Relaxed structures: P63/mmc Ti2AlC(0001) on Fddd TiGe2(111)

12 cells of Ti2AlC(0001) on 4 of TiGe2(111), with [11-20] along [01-1]; the film is strained by +0.8% and −0.6% in the plane and +0.0% along its normal. The learned potential PET-MAD placed the film on the substrate, for up to three pairs of terminations. DFT then relaxed up to 6 Å on each side of the interface, with the rest of the substrate held and the rest of the film rigid, and the same atoms of each slab alone.

The interface (24 Al, 24 C, 48 Ge and 72 Ti atoms), relaxed in r2SCAN+rVV10:
168
Lattice="-3.7083 4.8769 0 -12.4752 -9.7539 0 0 0 38.4" pbc="T T F"
Ge -11.178 -7.12 7.201
Ge -9.914 -2.243 7.201
Ge -4.941 -2.243 7.201
Ge -3.676 2.634 7.201
Ge -13.451 -4.405 7.843
Ge -8.479 -4.405 7.843
Ge -7.214 0.472 7.843
Ge -2.241 0.472 7.843
Ti -13.604 -6.928 8.266
Ti -12.339 -2.051 8.266
Ti -7.366 -2.051 8.266
Ti -6.101 2.826 8.266
Ti -16.055 -4.925 9.154
Ti -11.082 -4.925 9.154
Ti -9.817 -0.048 9.154
Ti -4.844 -0.048 9.154
Ge -11.09 -7.547 9.65
Ge -9.825 -2.67 9.65
Ge -4.853 -2.67 9.65
Ge -3.588 2.207 9.65
Ge -13.607 -5.547 10.454
Ge -8.634 -5.547 10.454
Ge -7.369 -0.67 10.454
Ge -2.396 -0.67 10.454
Ge -13.583 -8.164 10.804
Ge -12.318 -3.287 10.804
Ge -7.345 -3.287 10.804
Ge -6.08 1.59 10.804
Ge -11.124 -6.192 11.817
Ge -9.859 -1.315 11.817
Ge -4.886 -1.315 11.817
Ge -3.622 3.562 11.817
Ti -14.842 -3.931 12.1
Ti -9.869 -3.931 12.1
Ti -8.604 0.946 12.1
Ti -3.632 0.946 12.1
Ti -13.645 -6.838 13.082
Ti -12.377 -1.966 13.078
Ti -7.403 -1.971 13.091
Ti -6.142 2.927 13.067
Ge -1.204 0.328 13.323
Ge -12.413 -4.56 13.437
Ge -6.187 0.325 13.432
Ge -7.446 -4.58 13.454
Ge -11.192 -7.56 14.353
Ge -9.941 -2.677 14.416
Ge -4.975 -2.684 14.391
Ge -3.706 2.241 14.354
Ge -3.803 -0.346 14.709
Ge -14.905 -5.293 14.773
Ge -9.918 -5.302 14.817
Ge -8.685 -0.426 14.798
Ge -1.243 1.605 15.583
Ge -12.452 -3.207 15.677
Ge -7.456 -3.226 15.691
Ti -1.371 -0.959 15.701
Ge -6.26 1.692 15.698
Ti -12.416 -5.9 15.885
Ti -6.221 -0.99 15.874
Ti -11.14 -1.038 16.065
Ti -11.375 -8.842 16.949
Ti -3.587 1.219 16.896
Ti -8.543 0.918 16.987
Ti -9.983 -4.017 17.088
Ge -10.348 -6.584 17.598
Ge -3.942 -1.444 17.575
Ge -8.791 -1.638 17.703
Ge -13.813 -7.165 17.841
Ge -12.53 -4.291 17.939
Ge -5.795 0.475 17.942
Ge -4.031 3.749 17.889
Ge -7.374 -4.223 17.992
Ti -12.287 -6.252 19.814
Ti -5.189 -2.582 19.808
Ti -0.974 0.654 19.822
Ti -5.842 2.672 19.778
Ti -9.256 -5.757 19.853
Ti -14.153 -3.764 19.864
Ti -11.122 -3.371 19.914
Ti -10.004 -0.559 19.942
Ti -7.115 -0.19 19.894
Ti -4.019 0.232 19.862
Ti -2.82 3.065 19.93
Ti -8.23 -2.979 19.982
C -12.087 -7.999 20.986
C -13.912 -5.558 20.996
C -10.918 -5.145 20.999
C -12.779 -2.691 20.995
C -6.79 -1.909 21.012
C -3.776 -1.52 20.983
C -8.66 0.557 21.038
C -5.641 0.927 21.012
C -2.608 1.305 21.012
C -4.47 3.765 21.032
C -7.925 -4.737 21.105
C -9.797 -2.294 21.113
Ti -10.7 -6.907 22.15
Ti -15.558 -4.885 22.143
Ti -5.395 -0.826 22.145
Ti -2.38 -0.439 22.131
Ti -7.246 1.626 22.135
Ti -4.247 2.006 22.146
Ti -13.695 -7.332 22.156
Ti -12.551 -4.482 22.154
Ti -9.56 -4.077 22.215
Ti -6.542 -3.643 22.199
Ti -11.422 -1.624 22.201
Ti -8.399 -1.209 22.219
Al -12.327 -6.229 24.436
Al -9.321 -5.823 24.436
Al -14.181 -3.79 24.436
Al -11.175 -3.384 24.436
Al -8.169 -2.978 24.436
Al -5.162 -2.571 24.436
Al -10.023 -0.539 24.436
Al -7.017 -0.133 24.436
Al -4.01 0.274 24.436
Al -1.004 0.68 24.436
Al -5.864 2.712 24.436
Al -2.858 3.119 24.436
Ti -13.713 -7.315 26.684
Ti -10.706 -6.909 26.684
Ti -15.567 -4.877 26.684
Ti -12.56 -4.47 26.684
Ti -9.554 -4.064 26.684
Ti -6.548 -3.657 26.684
Ti -11.408 -1.625 26.684
Ti -8.402 -1.219 26.684
Ti -5.396 -0.813 26.684
Ti -2.389 -0.406 26.684
Ti -7.25 1.626 26.684
Ti -4.244 2.032 26.684
C -12.092 -7.994 27.829
C -13.946 -5.555 27.829
C -10.94 -5.149 27.829
C -7.933 -4.742 27.829
C -12.794 -2.71 27.829
C -9.787 -2.304 27.829
C -6.781 -1.897 27.829
C -3.775 -1.491 27.829
C -8.635 0.541 27.829
C -5.629 0.948 27.829
C -2.623 1.354 27.829
C -4.477 3.792 27.829
Ti -12.325 -6.234 28.991
Ti -9.319 -5.827 28.991
Ti -14.18 -3.795 28.991
Ti -11.173 -3.389 28.991
Ti -8.167 -2.982 28.991
Ti -5.161 -2.576 28.991
Ti -10.021 -0.544 28.991
Ti -7.015 -0.138 28.991
Ti -4.008 0.269 28.991
Ti -1.002 0.675 28.991
Ti -5.863 2.707 28.991
Ti -2.856 3.114 28.991
Al -13.714 -7.324 31.223
Al -10.708 -6.917 31.223
Al -15.568 -4.885 31.223
Al -12.562 -4.479 31.223
Al -9.556 -4.073 31.223
Al -6.55 -3.666 31.223
Al -11.41 -1.634 31.223
Al -8.404 -1.228 31.223
Al -5.397 -0.821 31.223
Al -2.391 -0.415 31.223
Al -7.252 1.617 31.223
Al -4.245 2.024 31.223

The strained slab of P63/mmc Ti2AlC(0001) alone (24 Al, 24 C and 48 Ti atoms), relaxed in r2SCAN+rVV10:
96
Lattice="-3.7083 4.8769 0 -12.4752 -9.7539 0 0 0 25.6" pbc="T T F"
Ti -12.371 -6.221 7.128
Ti -9.365 -5.814 7.128
Ti -14.225 -3.782 7.128
Ti -11.219 -3.376 7.128
Ti -8.213 -2.969 7.128
Ti -5.206 -2.563 7.128
Ti -10.067 -0.531 7.128
Ti -7.06 -0.124 7.128
Ti -4.054 0.282 7.128
Ti -1.048 0.688 7.128
Ti -5.908 2.721 7.128
Ti -2.902 3.127 7.128
C -12.139 -7.981 8.248
C -13.994 -5.543 8.248
C -10.987 -5.136 8.248
C -7.981 -4.73 8.248
C -12.841 -2.698 8.248
C -9.835 -2.291 8.248
C -6.829 -1.885 8.248
C -3.823 -1.479 8.248
C -8.683 0.553 8.248
C -5.677 0.96 8.248
C -2.671 1.366 8.248
C -4.525 3.805 8.248
Ti -13.761 -7.303 9.419
Ti -10.755 -6.897 9.419
Ti -15.615 -4.865 9.419
Ti -12.609 -4.458 9.419
Ti -9.602 -4.052 9.419
Ti -6.596 -3.646 9.419
Ti -11.457 -1.614 9.419
Ti -8.45 -1.207 9.419
Ti -5.444 -0.801 9.419
Ti -2.438 -0.394 9.419
Ti -7.298 1.638 9.419
Ti -4.292 2.044 9.419
Al -12.377 -6.208 11.683
Al -9.371 -5.802 11.683
Al -14.231 -3.77 11.683
Al -11.225 -3.363 11.683
Al -8.219 -2.957 11.683
Al -5.212 -2.551 11.683
Al -10.073 -0.518 11.683
Al -7.066 -0.112 11.683
Al -4.06 0.294 11.683
Al -1.054 0.701 11.683
Al -5.914 2.733 11.683
Al -2.908 3.139 11.683
Ti -13.762 -7.294 13.931
Ti -10.756 -6.888 13.931
Ti -15.617 -4.856 13.931
Ti -12.61 -4.449 13.931
Ti -9.604 -4.043 13.931
Ti -6.598 -3.637 13.931
Ti -11.458 -1.605 13.931
Ti -8.452 -1.198 13.931
Ti -5.446 -0.792 13.931
Ti -2.439 -0.385 13.931
Ti -7.3 1.647 13.931
Ti -4.293 2.053 13.931
C -12.142 -7.973 15.077
C -13.996 -5.534 15.077
C -10.99 -5.128 15.077
C -7.983 -4.722 15.077
C -12.844 -2.689 15.077
C -9.837 -2.283 15.077
C -6.831 -1.877 15.077
C -3.825 -1.47 15.077
C -8.685 0.562 15.077
C -5.679 0.968 15.077
C -2.673 1.375 15.077
C -4.527 3.813 15.077
Ti -12.375 -6.213 16.239
Ti -9.369 -5.807 16.239
Ti -14.229 -3.775 16.239
Ti -11.223 -3.368 16.239
Ti -8.217 -2.962 16.239
Ti -5.21 -2.555 16.239
Ti -10.071 -0.523 16.239
Ti -7.065 -0.117 16.239
Ti -4.058 0.29 16.239
Ti -1.052 0.696 16.239
Ti -5.912 2.728 16.239
Ti -2.906 3.134 16.239
Al -13.764 -7.303 18.471
Al -10.758 -6.897 18.471
Al -15.618 -4.865 18.471
Al -12.612 -4.458 18.471
Al -9.606 -4.052 18.471
Al -6.6 -3.645 18.471
Al -11.46 -1.613 18.471
Al -8.454 -1.207 18.471
Al -5.447 -0.801 18.471
Al -2.441 -0.394 18.471
Al -7.301 1.638 18.471
Al -4.295 2.044 18.471
